Relaxed structures from a DFT study of B on Si's site next to O on C's site in SiC (P63mc); 4H polytype, on the hexagonal site of C and the quasi-cubic site of Si

They can include metastable forms, forms that only their symmetry keeps from distorting, and reference structures, such as a clean host or a free molecule. Many lattices were held, and may come from another functional. Learned potentials proposed many of the starting structures, and made any amorphous part.

A supercell with the defect (1 B, 79 C, 1 O and 79 Si atoms, net moment 1 μB), relaxed in HSE06:
160
Lattice="-6.1558 10.6622 0 7.6948 -2.6655 -10.0772 -12.3116 -5.3311 0" pbc="T T T"
Si -4.606 -7.99 -10.076
Si 0.018 -5.393 -10.068
Si -3.071 -5.334 -10.075
Si -7.688 -2.663 -10.076
Si -4.616 -2.659 -10.076
Si -9.231 -0.003 -10.074
Si -6.162 0.022 -10.058
Si -3.119 0.044 -10.068
Si -7.678 2.645 -10.058
B -5.054 2.414 -9.882
C -4.659 2.639 -8.301
C -6.155 -5.331 -8.183
C -3.078 -5.332 -8.183
C -7.699 -2.672 -8.183
C -4.618 -2.667 -8.183
C -1.539 -2.667 -8.189
C 1.537 -2.672 -8.194
C 4.618 -2.666 -8.187
C -9.238 -0.003 -8.182
C -6.17 -0.019 -8.172
C -3.083 0.001 -8.186
C -0.004 -0.001 -8.194
C 3.078 -0.005 -8.186
C -10.777 2.666 -8.184
C -7.715 2.66 -8.172
C -1.562 2.681 -8.232
C 1.537 2.664 -8.189
C -6.157 5.325 -8.186
C -3.076 5.303 -8.231
C 0.001 5.332 -8.19
Si -4.616 -6.22 -7.554
Si -6.157 -3.554 -7.553
Si -3.078 -3.556 -7.563
Si -0.003 -3.562 -7.565
Si -4.626 -0.889 -7.556
Si -1.545 -0.889 -7.566
Si 1.537 -0.892 -7.561
Si -6.166 1.768 -7.583
Si -3.126 1.792 -7.609
Si -0.01 1.777 -7.579
Si 3.075 1.771 -7.554
Si -7.7 4.434 -7.556
Si -4.627 4.392 -7.609
Si -1.541 4.442 -7.567
Si 1.538 4.441 -7.556
Si -3.08 7.099 -7.577
Si 0 7.11 -7.554
Si -7.7 -0.898 -7.549
Si 4.619 -0.887 -7.548
Si -9.243 1.775 -7.548
C -9.238 -3.559 -5.657
C -6.156 -3.554 -5.651
C -3.078 -3.554 -5.662
C -10.779 -0.891 -5.661
C -4.619 -0.889 -5.657
C -1.54 -0.887 -5.669
C 1.542 -0.889 -5.663
C -12.315 1.777 -5.659
C -6.167 1.771 -5.666
C -3.091 1.784 -5.695
C -0.011 1.78 -5.68
C -10.772 4.443 -5.652
C -7.697 4.44 -5.657
C -4.617 4.43 -5.695
C -1.542 4.442 -5.676
C -6.155 7.106 -5.669
C -3.076 7.102 -5.675
C -7.687 -6.216 -5.644
C -7.704 -0.898 -5.649
C -9.246 1.774 -5.649
Si -3.078 0.009 -5.056
Si -4.625 2.662 -5.055
Si -1.551 2.666 -5.056
Si -6.149 5.326 -5.056
Si -3.083 5.324 -5.054
Si -9.23 -5.33 -5.025
Si -6.144 -5.325 -5.018
Si -7.7 -2.673 -5.025
Si -4.614 -2.663 -5.046
Si -1.534 -2.663 -5.049
Si -9.24 -0.004 -5.031
Si -6.163 0 -5.042
Si 0 0.002 -5.047
Si -13.849 2.665 -5.029
Si -10.781 2.666 -5.025
Si -7.698 2.66 -5.041
Si 1.533 2.664 -5.041
Si -9.23 5.332 -5.046
Si -0.003 5.331 -5.039
Si -4.615 7.994 -5.047
C -10.772 -2.668 -3.15
C -3.071 0.01 -3.16
C 0.009 0.005 -3.154
C -4.616 2.666 -3.158
C -1.539 2.668 -3.16
C -6.145 5.329 -3.16
C -3.074 5.332 -3.159
C -7.684 8.003 -3.156
C -4.612 7.996 -3.156
C -9.217 -5.331 -3.134
C -7.693 -2.682 -3.129
C -4.604 -2.658 -3.137
C -12.312 0.002 -3.15
C -9.238 -0.003 -3.141
C -6.156 -0.003 -3.147
C -13.843 2.677 -3.136
C -10.785 2.675 -3.129
C -7.698 2.666 -3.146
C -9.22 5.337 -3.138
C -12.274 5.352 -3.098
Si -10.729 6.244 -2.561
Si -7.673 -4.46 -2.456
Si -10.761 -4.441 -2.511
Si -12.309 -1.775 -2.521
Si -9.231 -1.783 -2.511
Si -6.16 -1.779 -2.523
Si -3.056 -1.758 -2.531
Si -13.847 0.895 -2.514
Si -10.776 0.893 -2.511
Si -7.697 0.886 -2.519
Si -4.614 0.891 -2.525
Si -1.529 0.897 -2.525
Si -15.388 3.553 -2.51
Si -12.315 3.58 -2.456
Si -9.237 3.55 -2.523
Si -6.152 3.553 -2.525
Si -3.075 3.556 -2.525
Si -7.668 6.229 -2.532
Si -4.607 6.22 -2.524
Si -6.143 8.892 -2.524
O -10.475 6.39 -0.76
C -10.762 -4.443 -0.617
C -12.305 -1.772 -0.623
C -9.214 -1.795 -0.618
C -6.136 -1.819 -0.631
C -13.847 0.896 -0.618
C -10.777 0.913 -0.618
C -7.696 0.887 -0.624
C -4.615 0.886 -0.627
C -1.529 0.894 -0.626
C -15.402 3.545 -0.618
C -9.258 3.591 -0.63
C -6.156 3.554 -0.626
C -3.074 3.554 -0.625
C -12.348 3.659 -0.553
C -13.778 6.132 -0.553
C -7.667 6.234 -0.633
C -4.609 6.218 -0.625
C -9.208 8.903 -0.632
C -6.145 8.892 -0.626
Si -13.844 -2.661 0
Si -9.239 -0.003 0
Si -6.151 -0.011 -0.003
Si -3.068 0.016 0.001
Si -7.702 2.672 -0.002
Si -4.615 2.664 -0.002
Si -9.16 5.335 -0.013
Si -6.138 5.328 0
Si -7.671 8.01 0
Si -10.734 8.057 -0.011
